Relaxed structures from a DFT study of these cases:
- a 2-atom Pd cluster on bare α-Al2O3(0001)
- a single Pd adatom on bare α-Al2O3(0001)
- a 3-atom Pd cluster on bare α-Al2O3(0001)
- a 4-atom Pd cluster on bare α-Al2O3(0001)
- a 5-atom Pd cluster on bare α-Al2O3(0001)
- a 6-atom Pd cluster on bare α-Al2O3(0001)

They can include metastable forms and reference structures, such as a clean host or a free molecule. Learned potentials proposed many of the starting structures, and made any amorphous part.

A slab (Al56O84Pd2), relaxed in r2SCAN+rVV10 with the first 35 atoms held:
142
Lattice="12.5758 0 0 -6.2879 10.891 0 0 0 25.3" pbc="T T F"
Al 0.001 0 2
Al 8.085 1.556 2
Al 3.594 3.112 2
Al -0.897 4.668 2
Al 7.187 6.224 2
Al 2.696 7.78 2
Al -1.796 9.336 2
O 11.002 0.59 2.137
O 1.299 1.069 2.137
O 3.871 1.453 2.137
O 6.511 2.146 2.137
O 9.383 2.625 2.137
O -0.621 3.009 2.137
O 2.019 3.702 2.137
O 4.892 4.181 2.137
O 7.464 4.565 2.137
O -2.472 5.258 2.137
O 0.401 5.737 2.137
O 2.972 6.121 2.137
O 5.612 6.814 2.137
O -4.091 7.293 2.137
O -1.519 7.677 2.137
O 1.121 8.369 2.137
O 3.994 8.848 2.137
O 6.565 9.233 2.137
O -3.37 9.925 2.137
O -0.498 10.404 2.137
O 2.074 10.789 2.137
Al 5.39 1.038 3.002
Al 0.899 2.593 3.002
Al 8.984 4.149 3.002
Al 4.492 5.705 3.002
Al 0.001 7.261 3.002
Al -4.49 8.817 3.002
Al 3.594 10.373 3.002
Al 2.695 0.52 3.285
Al 10.778 2.076 3.285
Al 6.29 3.63 3.284
Al 1.798 5.186 3.283
Al -2.695 6.741 3.281
Al 5.39 8.299 3.284
Al 0.901 9.855 3.283
O 4.275 0.065 4.283
O 6.791 0.561 4.283
O 9.594 0.926 4.276
O -0.214 1.618 4.284
O 2.3 2.117 4.285
O 5.1 2.49 4.283
O 7.867 3.174 4.282
O 10.386 3.67 4.277
O 0.612 4.047 4.283
O 3.377 4.729 4.283
O 5.89 5.227 4.277
O 8.696 5.602 4.275
O -1.108 6.29 4.278
O 1.404 6.786 4.282
O 4.205 7.157 4.281
O 6.973 7.842 4.281
O -3.088 8.343 4.284
O -0.286 8.715 4.282
O 2.479 9.394 4.282
O 4.995 9.895 4.282
O -4.777 10.27 4.286
Al 12.573 0 5.179
Al 8.09 1.555 5.178
Al 3.593 3.113 5.181
Al -0.9 4.667 5.172
Al 7.187 6.217 5.161
Al 2.7 7.779 5.177
Al -1.794 9.343 5.17
Al 5.394 1.046 5.585
Al 0.894 2.594 5.587
Al 8.98 4.135 5.611
Al 4.492 5.702 5.585
Al 0.009 7.26 5.571
Al -4.495 8.821 5.587
Al 3.592 10.376 5.584
O -2.286 5.153 6.439
O 8.373 0.098 6.481
O 11.171 0.476 6.485
O 1.114 0.975 6.485
O 3.882 1.658 6.487
O 6.682 2.035 6.481
O 9.197 2.504 6.45
O -0.614 3.219 6.48
O 2.189 3.588 6.482
O 4.71 4.089 6.486
O 7.471 4.791 6.469
O 0.213 5.655 6.487
O 2.983 6.328 6.477
O 5.786 6.703 6.47
O 8.308 7.192 6.467
O -1.507 7.889 6.472
O 1.286 8.253 6.488
O 3.807 8.755 6.478
O 6.574 9.442 6.477
O -3.195 9.806 6.492
O -0.685 10.314 6.481
Al -2.683 6.722 7.369
Al 2.69 0.521 7.485
Al 10.755 2.095 7.488
Al 6.316 3.635 7.493
Al 1.791 5.184 7.477
Al 5.391 8.298 7.465
Al 0.905 9.865 7.478
Al 7.183 6.21 7.734
Al 12.568 0.007 7.759
Al 8.093 1.584 7.762
Al 3.599 3.114 7.762
Al -0.935 4.653 7.763
Al 2.701 7.777 7.759
Al -1.795 9.348 7.752
O 6.969 0.456 8.621
O 9.601 1.141 8.634
O -0.407 1.532 8.626
O 2.468 2.008 8.626
O 5.117 2.702 8.632
O 7.713 3.109 8.598
O 10.502 3.575 8.597
O 0.602 4.26 8.624
O 3.191 4.636 8.627
O 6.075 5.123 8.63
O 8.736 5.77 8.596
O -1.315 6.212 8.595
O 1.585 6.667 8.626
O 4.221 7.361 8.62
O 6.791 7.735 8.601
O -2.935 8.217 8.624
O -0.286 8.921 8.622
O 2.295 9.3 8.625
O 5.17 9.778 8.625
O -4.774 10.474 8.636
O -2.197 10.858 8.635
Al 0.012 7.261 8.689
Al 3.593 10.373 8.747
Al 5.393 1.042 8.751
Al 0.891 2.602 8.757
Al 4.494 5.702 8.763
Al -4.521 8.821 8.85
Al 8.977 4.102 9.236
Pd -3.292 6.741 10.367
Pd 8.777 4.569 11.557

A slab (Al56O84Pd2), relaxed in r2SCAN+rVV10 with the first 35 atoms held:
142
Lattice="12.5758 0 0 -6.2879 10.891 0 0 0 25.3" pbc="T T F"
Al 0.001 0 2
Al 8.085 1.556 2
Al 3.594 3.112 2
Al -0.897 4.668 2
Al 7.187 6.224 2
Al 2.696 7.78 2
Al -1.796 9.336 2
O 11.002 0.59 2.137
O 1.299 1.069 2.137
O 3.871 1.453 2.137
O 6.511 2.146 2.137
O 9.383 2.625 2.137
O -0.621 3.009 2.137
O 2.019 3.702 2.137
O 4.892 4.181 2.137
O 7.464 4.565 2.137
O -2.472 5.258 2.137
O 0.401 5.737 2.137
O 2.972 6.121 2.137
O 5.612 6.814 2.137
O -4.091 7.293 2.137
O -1.519 7.677 2.137
O 1.121 8.369 2.137
O 3.994 8.848 2.137
O 6.565 9.233 2.137
O -3.37 9.925 2.137
O -0.498 10.404 2.137
O 2.074 10.789 2.137
Al 5.39 1.038 3.002
Al 0.899 2.593 3.002
Al 8.984 4.149 3.002
Al 4.492 5.705 3.002
Al 0.001 7.261 3.002
Al -4.49 8.817 3.002
Al 3.594 10.373 3.002
Al 2.691 0.517 3.284
Al 10.782 2.076 3.285
Al 6.294 3.635 3.28
Al 1.795 5.189 3.284
Al -2.695 6.739 3.286
Al 5.391 8.299 3.285
Al 0.901 9.85 3.283
O 4.28 0.06 4.289
O 6.792 0.566 4.28
O 9.602 0.93 4.275
O -0.205 1.615 4.282
O 2.316 2.111 4.298
O 5.093 2.488 4.285
O 7.862 3.162 4.283
O 10.386 3.667 4.281
O 0.616 4.043 4.282
O 3.374 4.735 4.279
O 5.886 5.229 4.274
O 8.694 5.598 4.275
O -1.105 6.293 4.275
O 1.402 6.792 4.281
O 4.201 7.159 4.281
O 6.969 7.839 4.281
O -3.093 8.337 4.278
O -0.292 8.73 4.296
O 2.48 9.399 4.278
O 4.997 9.895 4.282
O -4.777 10.268 4.281
Al 8.109 1.549 5.173
Al 3.589 3.137 5.182
Al -0.897 4.672 5.177
Al 7.186 6.219 5.173
Al 2.693 7.787 5.177
Al -1.819 9.322 5.191
Al -6.284 10.888 5.181
Al 5.394 1.037 5.509
Al 0.896 2.587 5.593
Al 8.993 4.152 5.618
Al 4.49 5.721 5.58
Al 0 7.264 5.591
Al -4.498 8.805 5.59
Al 3.604 10.371 5.59
O 7.452 4.774 6.438
O -2.272 5.157 6.443
O 8.381 0.104 6.466
O 11.179 0.482 6.482
O 1.123 0.968 6.488
O 6.64 2.02 6.503
O 9.174 2.512 6.47
O -0.608 3.211 6.476
O 2.21 3.572 6.483
O 4.697 4.088 6.465
O 0.225 5.646 6.478
O 2.983 6.324 6.483
O 5.781 6.697 6.478
O 8.3 7.186 6.473
O -1.506 7.898 6.484
O 1.297 8.264 6.481
O 3.81 8.749 6.476
O 6.572 9.436 6.478
O -3.203 9.797 6.473
O -0.681 10.382 6.536
O 3.951 1.626 6.555
Al 6.291 3.668 7.402
Al 2.675 0.487 7.517
Al 10.766 2.099 7.498
Al 1.788 5.187 7.478
Al -2.705 6.701 7.489
Al 5.397 8.289 7.475
Al 0.923 9.854 7.503
Al 12.563 0 7.761
Al 8.115 1.556 7.763
Al 3.59 3.117 7.791
Al -0.926 4.659 7.759
Al 7.222 6.197 7.763
Al 2.698 7.781 7.758
Al -1.816 9.304 7.794
Al 5.375 0.997 8.211
O 6.964 0.464 8.584
O 9.61 1.137 8.639
O -0.405 1.522 8.632
O 2.463 2.004 8.632
O 5.154 2.677 8.605
O 7.723 3.136 8.588
O -2.058 3.571 8.588
O 0.617 4.252 8.616
O 3.198 4.638 8.638
O 6.056 5.104 8.598
O 8.725 5.744 8.586
O -1.293 6.188 8.628
O 1.583 6.67 8.627
O 4.215 7.371 8.628
O 6.786 7.722 8.624
O -2.934 8.197 8.638
O -0.27 8.908 8.62
O 2.307 9.302 8.635
O 5.168 9.775 8.628
O -4.789 10.454 8.638
O -2.21 10.845 8.607
Al 0.887 2.594 8.781
Al 4.491 5.718 8.754
Al 0.006 7.252 8.777
Al -4.503 8.797 8.8
Al 3.601 10.372 8.803
Al 9.037 4.175 9.277
Pd 6.667 3.021 10.357
Pd 8.704 3.801 11.582

A slab (Al56O84Pd2), relaxed in PBEsol with the first 35 atoms held:
142
Lattice="12.5758 0 0 -6.2879 10.891 0 0 0 25.3" pbc="T T F"
Al 0.001 0 2
Al 8.085 1.556 2
Al 3.594 3.112 2
Al -0.897 4.668 2
Al 7.187 6.224 2
Al 2.696 7.78 2
Al -1.796 9.336 2
O 11.002 0.59 2.137
O 1.299 1.069 2.137
O 3.871 1.453 2.137
O 6.511 2.146 2.137
O 9.383 2.625 2.137
O -0.621 3.009 2.137
O 2.019 3.702 2.137
O 4.892 4.181 2.137
O 7.464 4.565 2.137
O -2.472 5.258 2.137
O 0.401 5.737 2.137
O 2.972 6.121 2.137
O 5.612 6.814 2.137
O -4.091 7.293 2.137
O -1.519 7.677 2.137
O 1.121 8.369 2.137
O 3.994 8.848 2.137
O 6.565 9.233 2.137
O -3.37 9.925 2.137
O -0.498 10.404 2.137
O 2.074 10.789 2.137
Al 5.39 1.038 3.002
Al 0.899 2.593 3.002
Al 8.984 4.149 3.002
Al 4.492 5.705 3.002
Al 0.001 7.261 3.002
Al -4.49 8.817 3.002
Al 3.594 10.373 3.002
Al 2.694 0.52 3.296
Al 10.778 2.075 3.297
Al 6.291 3.63 3.296
Al 1.798 5.185 3.294
Al -2.696 6.741 3.292
Al 5.391 8.298 3.295
Al 0.901 9.856 3.294
O 4.274 0.068 4.291
O 6.791 0.56 4.292
O 9.595 0.926 4.283
O -0.215 1.619 4.295
O 2.299 2.115 4.295
O 5.102 2.491 4.293
O 7.865 3.176 4.292
O 10.385 3.667 4.285
O 0.613 4.048 4.294
O 3.376 4.73 4.292
O 5.889 5.225 4.287
O 8.698 5.601 4.283
O -1.108 6.292 4.286
O 1.404 6.785 4.291
O 4.207 7.157 4.29
O 6.972 7.844 4.29
O -3.087 8.34 4.294
O -0.284 8.716 4.291
O 2.476 9.394 4.293
O 4.993 9.893 4.291
O -4.775 10.27 4.295
Al 8.091 1.555 5.192
Al 3.592 3.114 5.195
Al -0.902 4.667 5.186
Al 7.189 6.217 5.171
Al 2.702 7.777 5.191
Al -1.795 9.347 5.181
Al 6.284 10.889 5.192
Al 5.394 1.048 5.598
Al 0.894 2.592 5.601
Al 8.979 4.133 5.626
Al 4.493 5.701 5.598
Al 0.01 7.26 5.575
Al -4.495 8.821 5.605
Al 3.591 10.377 5.596
O 8.374 0.096 6.502
O 11.168 0.476 6.506
O 1.114 0.975 6.506
O 3.883 1.657 6.507
O 6.681 2.037 6.503
O 9.198 2.501 6.465
O -0.614 3.219 6.5
O 2.187 3.588 6.502
O 4.71 4.09 6.505
O 7.473 4.793 6.49
O -2.287 5.153 6.453
O 0.212 5.663 6.511
O 2.985 6.327 6.495
O 5.786 6.705 6.487
O 8.309 7.189 6.484
O -1.502 7.889 6.491
O 1.279 8.249 6.513
O 3.805 8.756 6.497
O 6.572 9.443 6.491
O -3.193 9.806 6.509
O -0.684 10.319 6.498
Al -2.681 6.722 7.384
Al 2.69 0.517 7.513
Al 10.752 2.096 7.517
Al 6.318 3.637 7.524
Al 1.791 5.182 7.506
Al 5.391 8.3 7.489
Al 0.904 9.869 7.508
Al 12.57 0.005 7.786
Al 8.095 1.589 7.789
Al 3.599 3.112 7.788
Al -0.942 4.651 7.793
Al 7.178 6.211 7.755
Al 2.703 7.776 7.788
Al -1.795 9.352 7.776
O 7.712 3.112 8.632
O 10.498 3.571 8.63
O 8.737 5.771 8.635
O -1.325 6.214 8.619
Al 0.016 7.262 8.622
O 6.779 7.732 8.63
O -2.932 8.211 8.649
O -0.285 8.932 8.65
O 6.978 0.453 8.655
Al 5.394 1.044 8.74
O 9.602 1.15 8.671
O -0.416 1.527 8.659
O 2.474 2 8.659
Al 0.889 2.602 8.748
O 5.119 2.712 8.667
O 0.6 4.269 8.655
O 3.182 4.629 8.662
O 6.08 5.119 8.662
O 1.595 6.659 8.659
O 4.224 7.37 8.652
O 2.286 9.296 8.657
O 5.178 9.771 8.658
Al 3.593 10.373 8.731
O -4.772 10.475 8.672
O -2.206 10.855 8.67
Al 4.491 5.7 8.76
Al -4.525 8.815 8.899
Al 8.977 4.093 9.311
Pd -3.315 6.75 10.344
Pd 8.793 4.649 11.603

A slab (Al56O84Pd2), relaxed in rev-vdW-DF2 with the first 35 atoms held:
142
Lattice="12.5758 0 0 -6.2879 10.891 0 0 0 25.3" pbc="T T F"
Al 0.001 0 2
Al 8.085 1.556 2
Al 3.594 3.112 2
Al -0.897 4.668 2
Al 7.187 6.224 2
Al 2.696 7.78 2
Al -1.796 9.336 2
O 11.002 0.59 2.137
O 1.299 1.069 2.137
O 3.871 1.453 2.137
O 6.511 2.146 2.137
O 9.383 2.625 2.137
O -0.621 3.009 2.137
O 2.019 3.702 2.137
O 4.892 4.181 2.137
O 7.464 4.565 2.137
O -2.472 5.258 2.137
O 0.401 5.737 2.137
O 2.972 6.121 2.137
O 5.612 6.814 2.137
O -4.091 7.293 2.137
O -1.519 7.677 2.137
O 1.121 8.369 2.137
O 3.994 8.848 2.137
O 6.565 9.233 2.137
O -3.37 9.925 2.137
O -0.498 10.404 2.137
O 2.074 10.789 2.137
Al 5.39 1.038 3.002
Al 0.899 2.593 3.002
Al 8.984 4.149 3.002
Al 4.492 5.705 3.002
Al 0.001 7.261 3.002
Al -4.49 8.817 3.002
Al 3.594 10.373 3.002
Al 2.694 0.52 3.304
Al 10.779 2.075 3.304
Al 6.29 3.63 3.303
Al 1.798 5.186 3.303
Al -2.695 6.741 3.301
Al 5.39 8.299 3.303
Al 0.901 9.855 3.302
O 4.273 0.066 4.302
O 6.791 0.558 4.301
O 9.595 0.928 4.294
O -0.216 1.619 4.303
O 2.3 2.115 4.303
O 5.102 2.491 4.302
O 7.864 3.176 4.301
O 10.386 3.668 4.296
O 0.614 4.048 4.302
O 3.376 4.73 4.302
O 5.891 5.224 4.298
O 8.698 5.603 4.294
O -1.11 6.291 4.297
O 1.404 6.783 4.301
O 4.207 7.158 4.3
O 6.971 7.844 4.3
O -3.088 8.34 4.303
O -0.283 8.717 4.301
O 2.477 9.395 4.301
O 4.995 9.893 4.301
O -4.776 10.271 4.304
Al 12.573 0 5.203
Al 8.089 1.555 5.201
Al 3.593 3.113 5.205
Al -0.899 4.667 5.196
Al 7.187 6.218 5.185
Al 2.7 7.779 5.2
Al -1.794 9.343 5.192
Al 5.393 1.046 5.618
Al 0.894 2.593 5.62
Al 8.98 4.135 5.639
Al 4.492 5.701 5.618
Al 0.01 7.26 5.604
Al -4.495 8.822 5.621
Al 3.592 10.377 5.616
O 8.37 0.097 6.518
O 11.171 0.481 6.522
O 1.116 0.973 6.523
O 3.878 1.657 6.524
O 6.681 2.039 6.517
O 9.2 2.503 6.486
O -0.617 3.218 6.516
O 2.19 3.592 6.519
O 4.713 4.086 6.523
O 7.473 4.79 6.513
O -2.289 5.156 6.478
O 0.214 5.651 6.522
O 2.979 6.327 6.514
O 5.787 6.706 6.506
O 8.309 7.188 6.505
O -1.509 7.89 6.506
O 1.287 8.257 6.524
O 3.809 8.753 6.515
O 6.57 9.441 6.513
O -3.195 9.81 6.528
O -0.682 10.312 6.517
Al -2.68 6.727 7.41
Al 2.689 0.52 7.528
Al 10.755 2.095 7.531
Al 6.315 3.634 7.538
Al 1.789 5.183 7.519
Al 5.39 8.299 7.507
Al 0.904 9.865 7.52
Al 12.568 0.007 7.805
Al 8.092 1.583 7.805
Al 3.598 3.114 7.807
Al -0.937 4.652 7.809
Al 7.18 6.212 7.781
Al 2.7 7.777 7.803
Al -1.795 9.349 7.795
O 6.973 0.453 8.683
O 9.6 1.145 8.697
O -0.412 1.529 8.689
O 2.471 2.006 8.688
O 5.115 2.707 8.696
O 7.709 3.106 8.655
O 10.502 3.573 8.655
O 0.601 4.266 8.687
O 3.186 4.633 8.69
O 6.078 5.121 8.692
O 8.737 5.771 8.675
O -1.318 6.212 8.653
O 1.59 6.664 8.689
O 4.22 7.366 8.681
O 6.784 7.734 8.66
O -2.937 8.214 8.675
O -0.288 8.927 8.685
O 2.289 9.297 8.687
O 5.174 9.776 8.688
O -4.775 10.478 8.699
O -2.202 10.855 8.699
Al 5.393 1.042 8.841
Al 0.889 2.603 8.846
Al 0.012 7.262 8.784
Al 3.592 10.372 8.836
Al 4.493 5.702 8.852
Al -4.525 8.821 8.951
Al 8.976 4.086 9.327
Pd -3.319 6.75 10.429
Pd 8.778 4.588 11.649

A slab (Al56O84Pd3, net moment 2 μB), relaxed in r2SCAN+rVV10 with the first 35 atoms held:
143
Lattice="12.5758 0 0 -6.2879 10.891 0 0 0 25.3" pbc="T T F"
Al 0.001 0 2
Al 8.085 1.556 2
Al 3.594 3.112 2
Al -0.897 4.668 2
Al 7.187 6.224 2
Al 2.696 7.78 2
Al -1.796 9.336 2
O 11.002 0.59 2.137
O 1.299 1.069 2.137
O 3.871 1.453 2.137
O 6.511 2.146 2.137
O 9.383 2.625 2.137
O -0.621 3.009 2.137
O 2.019 3.702 2.137
O 4.892 4.181 2.137
O 7.464 4.565 2.137
O -2.472 5.258 2.137
O 0.401 5.737 2.137
O 2.972 6.121 2.137
O 5.612 6.814 2.137
O -4.091 7.293 2.137
O -1.519 7.677 2.137
O 1.121 8.369 2.137
O 3.994 8.848 2.137
O 6.565 9.233 2.137
O -3.37 9.925 2.137
O -0.498 10.404 2.137
O 2.074 10.789 2.137
Al 5.39 1.038 3.002
Al 0.899 2.593 3.002
Al 8.984 4.149 3.002
Al 4.492 5.705 3.002
Al 0.001 7.261 3.002
Al -4.49 8.817 3.002
Al 3.594 10.373 3.002
Al 2.695 0.52 3.282
Al 10.782 2.077 3.284
Al 6.288 3.632 3.285
Al 1.795 5.188 3.286
Al -2.692 6.74 3.283
Al 5.391 8.297 3.284
Al 0.899 9.853 3.279
O 4.275 0.065 4.274
O 6.794 0.565 4.281
O 9.597 0.936 4.282
O -0.216 1.614 4.283
O 2.299 2.115 4.283
O 5.101 2.491 4.288
O 7.869 3.178 4.282
O 10.384 3.673 4.282
O 0.611 4.038 4.277
O 3.379 4.729 4.288
O 5.892 5.228 4.286
O 8.693 5.603 4.285
O -1.115 6.284 4.28
O 1.404 6.78 4.276
O 4.205 7.158 4.287
O 6.97 7.84 4.285
O -3.096 8.34 4.273
O -0.285 8.713 4.27
O 2.488 9.402 4.276
O 4.999 9.897 4.283
O -4.778 10.268 4.281
Al -1.795 9.331 5.141
Al 0.006 0 5.176
Al 8.088 1.566 5.167
Al 3.587 3.112 5.183
Al -0.892 4.666 5.18
Al 7.184 6.223 5.181
Al 2.693 7.777 5.173
Al 5.387 1.049 5.589
Al 0.897 2.6 5.587
Al 8.986 4.157 5.587
Al 4.485 5.701 5.593
Al -0.002 7.245 5.612
Al -4.491 8.813 5.584
Al 3.604 10.371 5.569
O -1.53 7.898 6.444
O 1.318 8.264 6.426
O -0.68 10.31 6.444
O 8.376 0.108 6.468
O 11.167 0.473 6.49
O 1.112 0.974 6.477
O 3.875 1.656 6.478
O 6.692 2.028 6.488
O 9.197 2.534 6.478
O -0.61 3.212 6.482
O 2.19 3.585 6.492
O 4.707 4.079 6.491
O 7.474 4.771 6.489
O -2.299 5.147 6.481
O 0.216 5.617 6.454
O 2.978 6.329 6.489
O 5.782 6.699 6.483
O 8.304 7.206 6.494
O 3.806 8.771 6.494
O 6.579 9.438 6.48
O -3.196 9.819 6.469
Al 0.906 9.833 7.345
Al 2.694 0.521 7.46
Al 10.786 2.093 7.478
Al 6.283 3.622 7.49
Al 1.77 5.21 7.504
Al -2.662 6.737 7.485
Al 5.379 8.291 7.478
Al -1.781 9.321 7.69
Al 0.006 0.001 7.757
Al 8.086 1.571 7.75
Al 3.591 3.11 7.767
Al -0.886 4.706 7.771
Al 7.189 6.217 7.762
Al 2.648 7.76 7.774
O -0.226 8.87 8.504
O 6.953 0.438 8.62
O 9.598 1.146 8.618
O -0.399 1.523 8.623
O 2.476 1.991 8.631
O 5.111 2.664 8.642
O 7.688 3.082 8.636
O -2.013 3.574 8.623
O 0.619 4.251 8.64
O 3.188 4.636 8.634
O 6.057 5.111 8.627
O 8.711 5.818 8.633
O -1.267 6.238 8.597
O 1.506 6.693 8.615
O 4.191 7.369 8.627
O 6.776 7.736 8.63
O -2.911 8.253 8.631
O 2.284 9.331 8.605
O 5.187 9.777 8.628
O -4.759 10.475 8.619
O -2.187 10.831 8.617
Al 3.617 10.379 8.677
Al 0.9 2.593 8.758
Al 8.988 4.158 8.774
Al 4.482 5.712 8.771
Al -4.511 8.812 8.76
Al 5.373 1.019 8.945
Al -0.021 7.254 9.266
Pd 0.56 9.832 10.366
Pd -1.966 9.277 10.66
Pd -0.18 7.759 11.637

A slab (Al56O84Pd3, net moment 2 μB), relaxed in r2SCAN+rVV10 with the first 35 atoms held:
143
Lattice="12.5758 0 0 -6.2879 10.891 0 0 0 25.3" pbc="T T F"
Al 0.001 0 2
Al 8.085 1.556 2
Al 3.594 3.112 2
Al -0.897 4.668 2
Al 7.187 6.224 2
Al 2.696 7.78 2
Al -1.796 9.336 2
O 11.002 0.59 2.137
O 1.299 1.069 2.137
O 3.871 1.453 2.137
O 6.511 2.146 2.137
O 9.383 2.625 2.137
O -0.621 3.009 2.137
O 2.019 3.702 2.137
O 4.892 4.181 2.137
O 7.464 4.565 2.137
O -2.472 5.258 2.137
O 0.401 5.737 2.137
O 2.972 6.121 2.137
O 5.612 6.814 2.137
O -4.091 7.293 2.137
O -1.519 7.677 2.137
O 1.121 8.369 2.137
O 3.994 8.848 2.137
O 6.565 9.233 2.137
O -3.37 9.925 2.137
O -0.498 10.404 2.137
O 2.074 10.789 2.137
Al 5.39 1.038 3.002
Al 0.899 2.593 3.002
Al 8.984 4.149 3.002
Al 4.492 5.705 3.002
Al 0.001 7.261 3.002
Al -4.49 8.817 3.002
Al 3.594 10.373 3.002
Al 2.695 0.517 3.285
Al 10.78 2.075 3.284
Al 6.288 3.629 3.282
Al 1.796 5.185 3.284
Al -2.693 6.745 3.284
Al 5.392 8.3 3.282
Al 0.897 9.855 3.284
O 4.284 0.066 4.274
O 6.795 0.563 4.28
O 9.591 0.937 4.284
O -0.218 1.619 4.283
O 2.3 2.118 4.281
O 5.102 2.492 4.282
O 7.87 3.175 4.282
O 10.385 3.674 4.287
O 0.611 4.046 4.284
O 3.378 4.73 4.286
O 5.895 5.226 4.28
O 8.698 5.595 4.275
O -1.112 6.281 4.285
O 1.403 6.779 4.288
O 4.199 7.156 4.285
O 6.971 7.84 4.274
O -3.086 8.338 4.278
O -0.285 8.711 4.281
O 2.479 9.397 4.284
O 4.986 9.9 4.276
O -4.776 10.272 4.273
Al 8.081 1.559 5.176
Al 3.592 3.106 5.179
Al -0.895 4.665 5.181
Al 7.195 6.227 5.153
Al 2.689 7.78 5.177
Al -1.797 9.341 5.176
Al -6.284 10.89 5.172
Al 5.386 1.034 5.586
Al 0.899 2.589 5.589
Al 8.986 4.15 5.582
Al 4.49 5.698 5.579
Al -0.003 7.261 5.586
Al -4.478 8.822 5.614
Al 3.591 10.38 5.576
O 6.557 9.458 6.425
O -3.171 9.825 6.445
O 8.377 0.101 6.487
O 11.164 0.472 6.489
O 1.112 0.974 6.477
O 3.881 1.659 6.482
O 6.684 2.031 6.476
O 9.197 2.535 6.484
O -0.613 3.218 6.481
O 2.191 3.589 6.481
O 4.707 4.09 6.484
O 7.483 4.771 6.487
O -2.317 5.148 6.505
O 0.213 5.644 6.489
O 3 6.329 6.508
O 5.782 6.704 6.457
O 8.298 7.17 6.453
O -1.505 7.882 6.475
O 1.299 8.249 6.483
O 3.808 8.749 6.477
O -0.676 10.312 6.479
Al 5.41 8.324 7.372
Al 2.686 0.484 7.489
Al 10.788 2.067 7.477
Al 6.286 3.629 7.47
Al 1.793 5.179 7.486
Al -2.703 6.783 7.477
Al 0.886 9.849 7.477
Al 7.188 6.246 7.715
Al 8.079 1.554 7.756
Al 3.585 3.094 7.758
Al -0.904 4.673 7.766
Al 2.696 7.776 7.769
Al -1.824 9.334 7.76
Al -6.252 10.864 7.767
O 6.824 7.833 8.504
O 6.964 0.445 8.625
O 9.6 1.153 8.628
O -0.397 1.503 8.626
O 2.468 1.992 8.628
O 5.113 2.701 8.624
O 7.672 3.076 8.622
O -2.013 3.555 8.631
O 0.616 4.243 8.627
O 3.186 4.622 8.633
O 6.079 5.135 8.601
O -1.314 6.196 8.638
O 1.575 6.671 8.636
O -2.962 8.242 8.581
O -0.286 8.917 8.618
O 2.299 9.298 8.627
O 5.157 9.762 8.61
O -4.747 10.42 8.589
O -2.192 10.86 8.633
Al 8.982 4.127 8.736
O 8.679 5.803 8.675
O 4.25 7.356 8.657
Al 3.587 10.386 8.721
Al 5.391 1.039 8.77
Al 0.894 2.581 8.776
Al 4.492 5.672 8.778
Al -0.007 7.261 8.771
Al -4.447 8.845 9.287
Pd 5.816 7.879 10.421
Pd 8.187 6.722 10.733
Pd -4.887 8.97 11.744
